Relaxed point defects in Ru4SeS7 (Pm)

Each is one defect in a periodic cell, named by the atoms that it adds and removes. Nearby atoms may have rearranged, and its site needn't be the most stable one. Unless it was free, the lattice is the bulk crystal's, which may come from another functional.

One S vacancy (Ru24S41Se6, charge +4), loosely relaxed in r2SCAN:
71
Lattice="-4.6349 7.2033 -5.7206 -4.6349 -7.2033 -5.7206 -4.5654 0 11.3609" pbc="T T T"
Se -8.322 0.053 -9.257
S -10.239 -0.012 -7.89
S -7.827 -1.773 -6.401
Ru -9.324 -0.014 -5.765
Ru -4.667 0.012 -5.76
Ru -4.664 -3.595 -5.721
S -6.196 1.873 -5.216
S -6.058 -5.422 -5.068
S -6.057 -1.772 -5.073
S -6.008 5.332 -5.063
S -3.822 -3.582 -3.615
Se -3.711 -0.013 -3.565
Se -8.306 0.065 -3.563
S -8.438 3.601 -3.589
S -3.641 3.599 -3.561
S -8.312 -3.599 -3.548
Ru -6.921 -5.408 -2.864
Ru -6.918 -1.804 -2.863
Ru -6.9 2.055 -2.879
Ru -6.9 5.163 -2.875
S -5.555 -3.627 -2.157
S -10.176 0.039 -2.196
S -5.592 0.02 -2.191
S -5.372 3.593 -2.143
S -7.86 -5.404 -0.711
S -3.212 -1.891 -0.677
S -7.853 -1.794 -0.718
S -3.199 1.791 -0.683
S -7.803 1.863 -0.705
S -7.823 5.363 -0.711
Ru -9.214 -3.597 -0.052
Ru -9.254 0.027 -0.066
Ru -4.637 -0.033 -0.069
Ru -4.668 -3.603 0.012
Ru -0.029 -0.005 -0.024
Ru -9.212 3.606 -0.033
Ru -4.584 3.614 -0.013
S -6.039 -5.425 0.634
S -10.602 -1.783 0.606
S -6.019 -1.823 0.63
S -5.978 1.796 0.64
S -10.617 1.863 0.629
S -5.946 5.419 0.643
S -8.31 -3.606 2.134
Se -3.673 -0.06 2.141
Se -8.302 0.027 2.125
S -8.202 3.618 2.121
Ru -11.473 2.092 2.746
Ru -6.911 -5.374 2.835
Ru -11.488 -1.782 2.792
Ru -6.904 -1.84 2.822
Ru -6.845 1.83 2.816
Ru -6.837 5.395 2.809
S -10.086 -3.596 3.451
S -5.527 -3.607 3.528
S -5.547 -0.033 3.506
S -10.187 0.074 3.483
S -9.93 3.628 3.503
S -5.449 3.608 3.496
S -7.844 -5.384 4.973
S -7.839 -1.791 4.961
S -7.774 1.798 4.986
S -7.764 5.404 4.994
Ru -4.617 -0.016 5.628
Ru -9.151 3.607 5.628
S -5.999 -1.844 6.309
S -5.975 1.787 6.32
Se -3.678 -0.023 7.837
Ru -6.865 -2.044 8.507
Ru -6.85 1.801 8.513
S -5.551 -0.053 9.21

One S vacancy (Ru24S41Se6, charge -2, atomic moments summing to 1.5 μB), loosely relaxed in r2SCAN:
71
Lattice="-4.6349 7.2033 -5.7206 -4.6349 -7.2033 -5.7206 -4.5654 0 11.3609" pbc="T T T"
Se -8.298 0.003 -9.274
S -10.219 -0.003 -7.918
S -7.863 -1.795 -6.453
S -7.864 1.81 -6.451
Ru -9.28 0.002 -5.8
S -6.012 -5.4 -5.054
S -5.983 -1.786 -5.054
S -5.984 1.777 -5.056
S -6.015 5.393 -5.052
S -8.297 -3.591 -3.57
Se -8.323 0.003 -3.592
Se -3.703 0.004 -3.569
S -8.299 3.591 -3.569
S -3.666 -3.61 -3.547
S -3.664 3.616 -3.549
Ru -6.905 -5.367 -2.874
Ru -6.902 -1.83 -2.868
Ru -6.9 1.83 -2.871
Ru -6.912 5.37 -2.873
S -5.511 -3.595 -2.189
S -10.187 -0.001 -2.197
S -5.591 -0.002 -2.171
S -5.512 3.6 -2.189
S -7.84 -5.389 -0.728
S -7.842 -1.783 -0.712
S -3.235 -1.805 -0.695
S -7.845 1.795 -0.716
S -3.234 1.818 -0.699
S -7.842 5.397 -0.725
Ru -9.259 0.002 -0.079
Ru -4.644 0.004 -0.058
Ru -9.211 -3.599 -0.049
Ru -4.611 -3.597 -0.03
Ru -9.21 3.598 -0.047
Ru -4.611 3.602 -0.03
S -5.993 -5.4 0.634
S -10.598 -1.812 0.616
S -10.6 1.805 0.616
S -5.992 5.396 0.636
S -6.017 -1.795 0.656
S -6.016 1.792 0.654
S -8.272 -3.595 2.128
Se -3.699 0.005 2.147
S -8.273 3.596 2.128
Se -8.576 0.003 2.335
Ru -6.877 -5.363 2.814
Ru -11.524 -1.856 2.757
Ru -6.89 -1.824 2.824
Ru -6.884 1.828 2.828
Ru -11.527 1.863 2.755
Ru -6.88 5.37 2.816
S -10.082 -3.585 3.476
S -5.484 -3.582 3.493
S -5.597 -0.002 3.51
S -10.079 3.585 3.475
S -5.484 3.584 3.496
S -7.813 -5.381 4.959
S -7.834 -1.796 4.956
S -7.831 1.806 4.96
S -7.814 5.391 4.96
Ru -9.187 -3.603 5.647
Ru -9.161 -0.001 5.637
Ru -4.615 -0.001 5.631
Ru -9.186 3.604 5.647
S -5.967 -1.824 6.337
S -5.967 1.816 6.332
Se -3.66 0.004 7.833
Ru -6.86 -1.843 8.52
Ru -6.859 1.846 8.516
S -5.535 -0.002 9.206
Ru -4.582 0 11.327

One S vacancy (Ru24S41Se6, charge -4), loosely relaxed in r2SCAN:
71
Lattice="-4.6349 7.2033 -5.7206 -4.6349 -7.2033 -5.7206 -4.5654 0 11.3609" pbc="T T T"
Se -8.286 0.002 -9.275
Ru -6.971 -1.862 -8.604
Ru -6.976 1.865 -8.604
S -10.226 0 -7.911
S -7.891 -1.793 -6.481
S -7.88 1.808 -6.469
Ru -9.287 0.002 -5.797
S -5.996 -5.404 -5.04
S -5.961 -1.788 -5.029
S -5.978 1.776 -5.044
S -6.001 5.395 -5.042
S -8.286 -3.584 -3.571
S -3.658 -3.598 -3.566
Se -8.316 -0.002 -3.598
Se -3.697 0.005 -3.569
S -8.285 3.592 -3.574
S -3.664 3.606 -3.564
Ru -6.907 -5.366 -2.872
Ru -6.897 -1.832 -2.854
Ru -6.904 1.829 -2.863
Ru -6.904 5.369 -2.871
S -5.514 -3.596 -2.18
S -10.195 0.003 -2.204
S -5.596 0 -2.158
S -5.519 3.591 -2.181
S -7.848 -5.386 -0.732
S -7.848 -1.783 -0.717
S -3.241 -1.804 -0.703
S -7.85 1.793 -0.722
S -3.241 1.821 -0.703
S -7.856 5.398 -0.737
Ru -9.248 0 -0.092
Ru -4.639 0.006 -0.054
Ru -9.202 -3.598 -0.039
Ru -4.608 -3.593 -0.028
Ru -9.2 3.595 -0.043
Ru -4.612 3.602 -0.027
S -5.981 -5.398 0.643
S -10.566 -1.807 0.649
S -10.568 1.8 0.644
S -5.985 5.393 0.644
S -6.003 -1.793 0.663
S -5.996 1.795 0.667
S -8.263 -3.585 2.126
Se -3.689 0.002 2.148
S -8.264 3.595 2.122
Se -8.521 0.003 2.28
Ru -6.888 -5.357 2.81
Ru -6.875 -1.823 2.814
Ru -6.876 1.827 2.819
Ru -6.88 5.368 2.815
S -10.104 -3.583 3.486
S -5.493 -3.589 3.503
S -5.603 -0.001 3.518
S -10.096 3.58 3.479
S -5.489 3.587 3.51
S -7.834 -5.376 4.947
S -7.901 -1.773 4.914
S -7.899 1.783 4.922
S -7.839 5.385 4.945
Ru -9.196 -3.607 5.641
Ru -4.606 -0.001 5.636
Ru -9.199 3.605 5.637
Ru -9.162 0.001 5.66
S -5.948 -1.829 6.35
S -5.949 1.817 6.348
Se -3.655 0.003 7.829
Ru -6.855 -1.844 8.522
Ru -6.86 1.847 8.523
S -5.545 -0.001 9.214
Ru -4.58 0.001 11.328

One S vacancy (Ru24S41Se6, charge +1, atomic moments summing to 1 μB), loosely relaxed in r2SCAN:
71
Lattice="-4.6349 7.2033 -5.7206 -4.6349 -7.2033 -5.7206 -4.5654 0 11.3609" pbc="T T T"
Se -8.326 0.028 -9.27
S -10.216 0.007 -7.898
S -7.854 -1.803 -6.418
S -7.838 1.847 -6.426
Ru -9.266 -0.003 -5.785
Ru -4.59 3.6 -5.637
S -6.021 -5.404 -5.069
S -6.022 -1.808 -5.069
S -6.007 1.793 -5.038
S -6.005 5.4 -5.035
S -8.288 -3.603 -3.576
S -3.679 -3.604 -3.555
Se -8.327 -0.008 -3.579
S -8.309 3.601 -3.564
S -3.68 3.602 -3.562
Se -3.693 -0.027 -3.545
Ru -6.899 -5.37 -2.878
Ru -6.899 -1.834 -2.876
Ru -6.903 1.828 -2.868
Ru -6.905 5.373 -2.865
S -5.492 -3.603 -2.202
S -10.209 -0.045 -2.218
S -5.581 -0.013 -2.178
S -5.502 3.6 -2.2
S -7.81 -5.391 -0.716
S -7.812 -1.805 -0.716
S -3.208 -1.836 -0.705
S -7.842 1.84 -0.713
S -3.216 1.81 -0.698
S -7.843 5.371 -0.713
Ru -9.244 0 -0.093
Ru -4.633 0 -0.064
Ru -9.26 3.603 -0.061
Ru -9.193 -3.603 -0.039
Ru -4.601 -3.602 -0.028
Ru -4.6 3.6 -0.034
S -5.993 -5.407 0.632
S -10.591 -1.804 0.61
S -5.996 -1.805 0.632
S -10.638 1.786 0.578
S -6.015 1.829 0.636
S -6.018 5.361 0.64
S -8.269 -3.603 2.133
Se -8.287 0.035 2.117
Se -3.691 0.009 2.141
S -8.602 3.6 2.275
Ru -6.881 -5.389 2.814
Ru -11.493 -1.817 2.782
Ru -6.882 -1.815 2.815
Ru -11.515 1.844 2.754
Ru -6.899 1.944 2.831
Ru -6.897 5.263 2.838
S -10.081 -3.602 3.462
S -5.471 -3.603 3.496
S -10.158 0.03 3.483
S -5.572 0.038 3.499
S -5.419 3.601 3.529
S -7.808 -5.387 4.959
S -7.807 -1.808 4.961
S -7.79 1.837 5.006
S -7.791 5.372 5.01
Ru -9.193 -3.602 5.636
Ru -9.21 -0.002 5.606
Ru -4.609 -0.002 5.624
S -6.002 -1.797 6.3
S -5.955 1.794 6.329
Se -3.654 -0.033 7.836
Ru -6.883 -1.846 8.476
Ru -6.857 1.818 8.5
S -5.525 -0.037 9.2
Ru -4.577 0 11.324

One S vacancy (Ru24S41Se6, charge -1, atomic moments summing to 0.8 μB), relaxed in r2SCAN:
71
Lattice="-4.6349 7.2033 -5.7206 -4.6349 -7.2033 -5.7206 -4.5654 0 11.3609" pbc="T T T"
Se -8.299 0.003 -9.269
S -10.209 0 -7.913
S -7.839 -1.794 -6.423
S -7.84 1.808 -6.422
Ru -9.269 0.002 -5.788
S -6.019 -5.404 -5.058
S -6.015 -1.803 -5.07
S -6.015 1.796 -5.072
S -6.021 5.398 -5.058
S -8.302 -3.595 -3.564
Se -8.326 0.002 -3.579
Se -3.709 0.003 -3.587
S -8.304 3.601 -3.564
S -3.666 -3.627 -3.537
S -3.663 3.633 -3.54
Ru -6.905 -5.371 -2.876
Ru -6.9 -1.829 -2.873
Ru -6.904 1.833 -2.877
Ru -6.904 5.374 -2.874
S -5.505 -3.606 -2.188
S -10.187 0 -2.194
S -5.585 0 -2.19
S -5.506 3.606 -2.189
S -7.835 -5.389 -0.725
S -7.837 -1.786 -0.708
S -3.231 -1.809 -0.699
S -7.839 1.797 -0.71
S -3.23 1.819 -0.699
S -7.836 5.399 -0.724
Ru -9.215 -3.601 -0.051
Ru -9.267 0.001 -0.083
Ru -4.639 0.002 -0.069
Ru -9.214 3.602 -0.051
Ru -4.607 -3.6 -0.024
Ru -4.605 3.604 -0.024
S -5.995 -5.401 0.634
S -10.606 -1.814 0.608
S -6.024 -1.795 0.647
S -10.605 1.809 0.61
S -6.022 1.79 0.648
S -5.996 5.396 0.634
S -8.275 -3.596 2.129
Se -3.705 0.002 2.146
S -8.276 3.6 2.13
Se -8.591 0 2.345
Ru -6.881 -5.367 2.816
Ru -11.503 -1.85 2.774
Ru -6.893 -1.83 2.831
Ru -6.894 1.833 2.83
Ru -11.507 1.855 2.771
Ru -6.879 5.37 2.817
S -10.073 -3.594 3.475
S -5.481 -3.585 3.491
S -5.597 0 3.504
S -10.073 3.594 3.475
S -5.482 3.584 3.491
S -7.802 -5.386 4.969
S -7.821 -1.808 4.966
S -7.82 1.816 4.967
S -7.802 5.395 4.969
Ru -9.185 -3.608 5.648
Ru -9.191 0 5.612
Ru -4.616 0.001 5.626
Ru -9.183 3.61 5.648
S -5.974 -1.818 6.325
S -5.973 1.813 6.324
Se -3.666 0.002 7.834
Ru -6.865 -1.85 8.506
Ru -6.867 1.853 8.504
S -5.539 0 9.201
Ru -4.581 0.001 11.327

One S vacancy (Ru24S41Se6, charge -3, atomic moments summing to 2.4 μB), relaxed in r2SCAN:
71
Lattice="-4.6349 7.2033 -5.7206 -4.6349 -7.2033 -5.7206 -4.5654 0 11.3609" pbc="T T T"
Se -8.283 0.003 -9.279
S -10.219 0 -7.924
S -7.879 -1.787 -6.476
S -7.88 1.801 -6.479
Ru -9.296 0.004 -5.81
S -6.008 -5.396 -5.052
S -5.967 -1.785 -5.029
S -5.963 1.779 -5.029
S -6.007 5.389 -5.05
S -8.296 -3.585 -3.571
S -3.681 -3.602 -3.551
Se -8.321 0.003 -3.604
Se -3.696 0.003 -3.558
S -8.296 3.588 -3.569
S -3.674 3.612 -3.552
Ru -6.908 -5.366 -2.878
Ru -6.902 -1.828 -2.858
Ru -6.9 1.827 -2.859
Ru -6.904 5.368 -2.874
S -5.521 -3.586 -2.186
S -10.187 0.001 -2.201
S -5.593 -0.001 -2.163
S -5.517 3.588 -2.185
S -7.845 -5.386 -0.733
S -7.85 -1.782 -0.716
S -3.239 -1.809 -0.701
S -7.845 1.792 -0.711
S -3.234 1.819 -0.698
S -7.844 5.395 -0.73
Ru -9.26 0.001 -0.088
Ru -4.639 0.002 -0.055
Ru -9.21 -3.597 -0.05
Ru -4.615 -3.598 -0.03
Ru -9.204 3.597 -0.046
Ru -4.615 3.6 -0.026
S -5.989 -5.397 0.634
S -10.579 -1.809 0.633
S -10.579 1.803 0.636
S -5.994 5.393 0.634
S -6.011 -1.798 0.659
S -6.012 1.791 0.658
S -8.272 -3.594 2.126
Se -3.694 0.001 2.147
S -8.272 3.599 2.126
Se -8.567 -0.002 2.329
Ru -11.531 1.887 2.747
Ru -6.884 -5.362 2.809
Ru -11.526 -1.878 2.753
Ru -6.887 -1.825 2.822
Ru -6.885 1.83 2.827
Ru -6.882 5.371 2.812
S -10.09 -3.588 3.479
S -5.482 -3.59 3.495
S -5.6 -0.002 3.508
S -10.089 3.585 3.479
S -5.489 3.589 3.499
S -7.846 -1.793 4.948
S -7.816 -5.379 4.956
S -7.835 1.804 4.958
S -7.817 5.392 4.958
Ru -9.188 -3.6 5.646
Ru -4.614 -0.001 5.627
Ru -9.183 3.603 5.649
Ru -9.148 0 5.659
S -5.962 -1.824 6.337
S -5.964 1.814 6.335
Se -3.661 0.004 7.829
Ru -6.86 -1.839 8.518
Ru -6.862 1.845 8.515
S -5.538 0 9.208
Ru -4.584 0.002 11.322

One S vacancy (Ru24S41Se6, charge -5, atomic moments summing to 0.8 μB), loosely relaxed in r2SCAN:
71
Lattice="-4.6349 7.2033 -5.7206 -4.6349 -7.2033 -5.7206 -4.5654 0 11.3609" pbc="T T T"
Se -8.277 0.004 -9.284
Ru -6.979 -1.876 -8.609
Ru -6.984 1.884 -8.62
S -10.233 -0.004 -7.92
S -7.912 -1.787 -6.501
S -7.906 1.804 -6.503
Ru -9.307 0.005 -5.816
Ru -4.639 -3.606 -5.718
Ru -4.634 3.606 -5.713
S -5.993 -5.406 -5.039
S -5.946 -1.78 -5.007
S -5.947 1.766 -5.012
S -5.996 5.395 -5.036
S -8.285 -3.581 -3.575
S -3.662 -3.592 -3.575
Se -8.315 0.002 -3.609
Se -3.685 0.006 -3.562
S -8.285 3.583 -3.578
S -3.662 3.604 -3.571
Ru -6.908 -5.366 -2.874
Ru -6.896 1.825 -2.851
Ru -6.91 5.366 -2.872
Ru -6.899 -1.831 -2.847
S -5.523 -3.589 -2.182
S -10.193 0.002 -2.199
S -5.596 -0.001 -2.153
S -5.523 3.589 -2.18
S -7.857 -5.381 -0.739
S -7.853 -1.784 -0.723
S -3.25 -1.81 -0.706
S -7.848 1.794 -0.721
S -3.244 1.824 -0.703
S -7.857 5.391 -0.735
Ru -9.234 0.003 -0.093
Ru -4.634 0.004 -0.051
Ru -9.204 -3.594 -0.039
Ru -4.622 -3.594 -0.033
Ru -9.194 3.59 -0.033
Ru -4.623 3.598 -0.028
S -5.977 -5.398 0.643
S -5.982 5.394 0.646
S -10.543 -1.797 0.669
S -5.995 -1.794 0.668
S -10.55 1.794 0.662
S -5.993 1.791 0.67
S -8.26 -3.591 2.122
Se -3.689 0.004 2.148
S -8.259 3.594 2.121
Se -8.511 0 2.28
Ru -6.886 -5.357 2.808
Ru -6.878 -1.824 2.808
Ru -6.873 1.827 2.819
Ru -6.887 5.372 2.809
S -10.109 -3.582 3.487
S -5.49 -3.59 3.508
S -5.608 -0.005 3.523
S -10.105 3.578 3.487
S -5.494 3.593 3.514
S -7.842 -5.371 4.939
S -7.924 -1.774 4.897
S -7.903 1.787 4.921
S -7.845 5.384 4.939
Ru -4.6 -0.001 5.634
Ru -9.139 0 5.671
S -5.935 -1.831 6.359
S -5.941 1.815 6.353
Se -3.653 0.008 7.826
Ru -6.855 -1.842 8.528
Ru -6.857 1.846 8.526
S -5.546 -0.003 9.217
Ru -4.581 0.002 11.322

One interstitial Ru atom (Ru25S42Se6, charge +2), loosely relaxed in r2SCAN:
73
Lattice="-4.6349 7.2033 -5.7206 -4.6349 -7.2033 -5.7206 -4.5654 0 11.3609" pbc="T T T"
Se -8.334 -0.007 -9.269
Ru -6.976 1.894 -8.556
S -10.242 -0.034 -7.903
S -8.18 1.793 -6.587
S -7.836 -1.797 -6.396
Ru -6.855 3.606 -6.305
Ru -9.28 -0.007 -5.777
Ru -4.636 -3.6 -5.71
S -6.033 -5.427 -5.056
S -6.032 -1.778 -5.056
S -5.846 1.904 -4.914
S -5.838 5.287 -4.908
S -8.307 -3.599 -3.555
S -3.733 -3.599 -3.578
Se -8.328 0.045 -3.563
Se -3.698 0.018 -3.551
S -8.371 3.599 -3.555
S -3.572 3.604 -3.477
Ru -6.923 -5.393 -2.873
Ru -6.923 -1.803 -2.871
Ru -2.342 -1.886 -2.827
Ru -6.87 1.864 -2.822
Ru -6.875 5.346 -2.817
S -5.62 -3.599 -2.255
S -10.185 0.022 -2.2
S -5.606 0.032 -2.181
S -5.481 3.605 -2.148
S -3.535 -1.782 -0.864
S -7.86 -5.411 -0.715
S -7.857 -1.785 -0.714
S -7.833 1.823 -0.712
S -3.201 1.806 -0.675
S -7.837 5.391 -0.712
Ru -4.809 -3.601 -0.135
Ru -9.241 0.023 -0.076
Ru -4.644 0.006 -0.057
Ru -9.191 3.598 -0.052
Ru -9.207 -3.602 -0.039
Ru -4.59 3.603 -0.013
S -10.572 -1.783 0.625
S -10.618 1.807 0.608
S -5.991 1.819 0.638
S -5.985 5.382 0.642
S -6.093 -5.438 0.654
S -6.093 -1.772 0.655
Se -8.31 0.033 2.14
S -8.16 3.599 2.059
S -8.303 -3.601 2.152
Se -3.692 -0.037 2.157
Ru -6.912 -5.374 2.843
Ru -11.47 -1.805 2.821
Ru -6.915 -1.824 2.841
Ru -6.832 1.827 2.816
Ru -6.834 5.378 2.818
S -9.949 3.606 3.4
S -10.073 -3.599 3.48
S -5.49 -3.6 3.495
S -10.166 0.049 3.517
S -5.549 -0.023 3.517
S -5.434 3.602 3.5
S -7.829 -5.385 4.989
S -7.822 -1.811 4.991
S -7.716 1.79 4.979
S -7.716 5.426 4.982
Ru -9.194 0.012 5.606
Ru -4.607 -0.023 5.644
Ru -8.929 3.604 5.736
S -5.984 -1.816 6.33
S -5.939 1.778 6.347
Se -3.674 -0.028 7.861
Ru -6.833 1.812 8.541
S -5.531 -0.047 9.239
Ru -4.557 -0.005 11.328

One interstitial Ru atom (Ru25S42Se6, charge +4), loosely relaxed in r2SCAN:
73
Lattice="-4.6349 7.2033 -5.7206 -4.6349 -7.2033 -5.7206 -4.5654 0 11.3609" pbc="T T T"
Se -8.182 0.106 -9.398
S -10.459 -0.038 -7.783
S -7.858 -1.783 -6.43
S -7.737 1.85 -6.278
Ru -9.304 0.05 -5.795
S -6.103 -5.418 -5.085
S -6.052 -1.778 -5.096
S -6.003 5.371 -5.079
S -5.872 1.811 -4.978
S -3.68 -3.716 -3.719
S -8.386 -3.574 -3.579
Se -3.673 -0.074 -3.55
Se -8.334 0.036 -3.572
S -8.315 3.586 -3.545
S -3.666 3.613 -3.527
Ru -6.925 -1.813 -2.888
Ru -6.844 1.836 -2.875
Ru -6.884 5.357 -2.898
Ru -7.079 -5.374 -2.776
Ru -4.554 -5.37 -2.215
S -10.194 0.024 -2.213
S -5.559 -0.023 -2.194
S -5.463 3.609 -2.202
S -5.833 -3.54 -2.003
S -7.948 -5.398 -0.67
S -3.215 -1.886 -0.702
S -7.872 -1.792 -0.716
S -7.786 1.817 -0.728
S -3.223 1.802 -0.696
S -7.832 5.394 -0.726
Ru -9.229 0.014 -0.104
Ru -4.642 -0.032 -0.083
Ru -9.185 3.605 -0.089
Ru -9.236 -3.591 -0.048
Ru -4.659 -3.643 -0.009
Ru -4.613 3.616 -0.033
S -10.514 1.847 0.548
S -10.611 -1.778 0.596
S -6.027 -1.796 0.64
S -5.993 1.79 0.612
S -5.996 5.398 0.634
S -6.049 -5.412 0.676
S -8.311 -3.599 2.122
Se -8.283 0.007 2.104
Se -3.748 -0.046 2.118
S -8.193 3.624 2.093
Ru -11.255 2.03 2.71
Ru -6.91 -5.371 2.822
Ru -11.494 -1.792 2.797
Ru -6.894 -1.845 2.814
Ru -6.854 1.829 2.808
Ru -6.857 5.396 2.807
S -10.106 -3.599 3.439
S -5.473 -3.61 3.48
S -10.137 0.021 3.48
S -5.574 -0.029 3.507
S -9.884 3.625 3.504
S -5.481 3.619 3.491
S -7.835 -5.38 4.924
S -7.809 -1.84 4.951
S -7.744 1.81 4.981
S -7.761 5.429 4.973
Ru -9.202 -3.618 5.597
Ru -9.189 -0.002 5.604
Ru -4.626 -0.019 5.629
Ru -9.118 3.616 5.649
S -5.981 -1.871 6.296
S -5.989 1.785 6.328
Se -3.69 -0.016 7.833
Ru -6.851 -2.051 8.498
Ru -6.86 1.8 8.507
S -5.565 -0.062 9.191
Ru -4.571 0.009 11.289

One interstitial Ru atom (Ru25S42Se6, charge -2), loosely relaxed in r2SCAN:
73
Lattice="-4.6349 7.2033 -5.7206 -4.6349 -7.2033 -5.7206 -4.5654 0 11.3609" pbc="T T T"
Se -8.327 -0.001 -9.29
S -10.235 -0.009 -7.892
S -8.15 1.843 -6.626
S -7.855 -1.793 -6.406
Ru -9.315 -0.017 -5.778
Ru -6.909 3.594 -5.74
S -6.019 -5.425 -5.07
S -6.021 -1.785 -5.066
S -5.746 1.835 -4.851
S -5.733 5.356 -4.847
S -8.262 3.604 -3.654
S -8.304 -3.6 -3.566
S -3.706 -3.601 -3.608
Se -3.694 0.01 -3.568
Se -8.316 0.061 -3.592
S -3.562 3.603 -3.471
Ru -6.921 -5.389 -2.899
Ru -6.927 -1.81 -2.894
Ru -6.85 1.83 -2.792
Ru -6.848 5.371 -2.788
S -5.614 -3.598 -2.265
S -10.185 0.024 -2.213
S -5.601 0.007 -2.171
S -5.481 3.6 -2.125
S -3.5 -1.828 -0.897
S -7.867 -5.411 -0.738
S -7.868 -1.779 -0.735
S -7.846 1.839 -0.72
S -3.22 1.805 -0.689
S -7.848 5.379 -0.721
Ru -9.219 -3.601 -0.052
Ru -4.875 -3.6 -0.15
Ru -9.24 0.03 -0.09
Ru -4.676 0.021 -0.059
Ru -9.216 3.603 -0.055
Ru -4.593 3.604 -0.003
S -6.069 -5.431 0.634
S -10.57 -1.776 0.62
S -6.073 -1.775 0.639
S -10.586 1.818 0.615
S -5.986 1.81 0.655
S -5.981 5.39 0.656
S -8.291 -3.597 2.125
Se -3.675 -0.055 2.125
Se -8.304 0.026 2.123
S -8.229 3.605 2.115
Ru -11.543 1.835 2.71
Ru -6.915 -5.37 2.814
Ru -11.469 -1.811 2.816
Ru -6.912 -1.828 2.819
Ru -6.842 1.827 2.823
Ru -6.845 5.377 2.819
S -10.077 -3.6 3.47
S -5.514 -3.605 3.506
S -5.548 -0.023 3.503
S -10.181 0.053 3.497
S -5.458 3.603 3.496
S -10.172 3.609 3.607
S -7.824 -5.38 4.953
S -7.818 -1.815 4.956
S -7.735 1.792 4.961
S -7.737 5.42 4.963
Ru -9.176 -7.195 5.585
Ru -9.206 -3.602 5.627
Ru -9.184 -0.007 5.592
Ru -4.6 -0.025 5.626
Ru -8.914 3.603 5.78
S -5.953 -1.824 6.335
S -5.936 1.77 6.339
Se -3.671 -0.022 7.839
Ru -6.911 -1.825 8.433
Ru -6.83 1.818 8.533
S -5.545 -0.055 9.212

One interstitial Ru atom (Ru25S42Se6, charge -4), loosely relaxed in r2SCAN:
73
Lattice="-4.6349 7.2033 -5.7206 -4.6349 -7.2033 -5.7206 -4.5654 0 11.3609" pbc="T T T"
Se -8.356 -0.015 -9.323
S -10.255 -0.022 -7.928
S -8.084 1.837 -6.655
Ru -5.842 1.752 -6.695
S -7.886 -1.791 -6.426
Ru -9.316 0 -5.827
S -6.034 -5.41 -5.069
S -5.979 -1.828 -5.032
S -5.973 5.387 -5.023
S -5.594 1.862 -4.56
S -8.299 -3.588 -3.553
S -3.774 -3.524 -3.626
Se -8.296 0.055 -3.624
S -8.281 3.576 -3.598
Se -3.657 -0.001 -3.519
S -3.601 3.628 -3.487
Ru -6.915 -5.364 -2.881
Ru -6.914 -1.821 -2.861
Ru -6.906 5.372 -2.869
Ru -2.309 -1.83 -2.84
Ru -6.922 1.851 -2.761
S -5.56 -3.568 -2.207
S -10.192 0.001 -2.224
S -5.584 -0.019 -2.135
S -5.507 3.64 -2.117
S -7.844 -5.386 -0.733
S -7.843 -1.786 -0.732
S -3.25 -1.813 -0.708
S -7.863 1.799 -0.711
S -3.228 1.822 -0.689
S -7.842 5.38 -0.736
Ru -4.658 -3.579 -0.064
Ru -9.23 -0.006 -0.098
Ru -9.185 3.576 -0.071
Ru -9.182 -3.584 -0.045
Ru -4.628 0.004 -0.046
Ru -4.61 3.615 0.008
S -6.005 -5.402 0.602
S -10.571 -1.785 0.623
S -5.988 -1.797 0.643
S -10.582 1.804 0.575
S -5.964 1.808 0.674
S -5.977 5.395 0.655
S -8.24 -3.595 2.098
Se -8.267 -0.018 2.098
Se -3.687 -0.003 2.148
S -8.232 3.612 2.08
Ru -11.689 1.951 2.486
Ru -6.889 -5.374 2.769
Ru -11.48 -1.829 2.807
Ru -6.851 -1.848 2.815
Ru -6.871 1.828 2.803
Ru -6.862 5.373 2.806
S -10.17 3.578 3.399
S -10.077 -3.607 3.463
S -5.466 -3.621 3.48
S -10.126 -0.108 3.543
S -5.568 -0.001 3.535
S -5.491 3.594 3.529
S -7.847 -5.394 4.88
S -7.964 1.803 4.883
S -7.831 5.408 4.943
S -7.757 -1.886 4.968
Ru -9.224 -3.628 5.602
Ru -4.57 -0.027 5.631
Ru -9.054 -0.208 5.657
Ru -9.042 3.717 5.818
S -5.922 -1.852 6.342
S -5.876 1.793 6.384
Se -3.644 -0.013 7.818
Ru -6.825 1.836 8.548
S -5.539 -0.022 9.198
Ru -4.605 -0.003 11.288
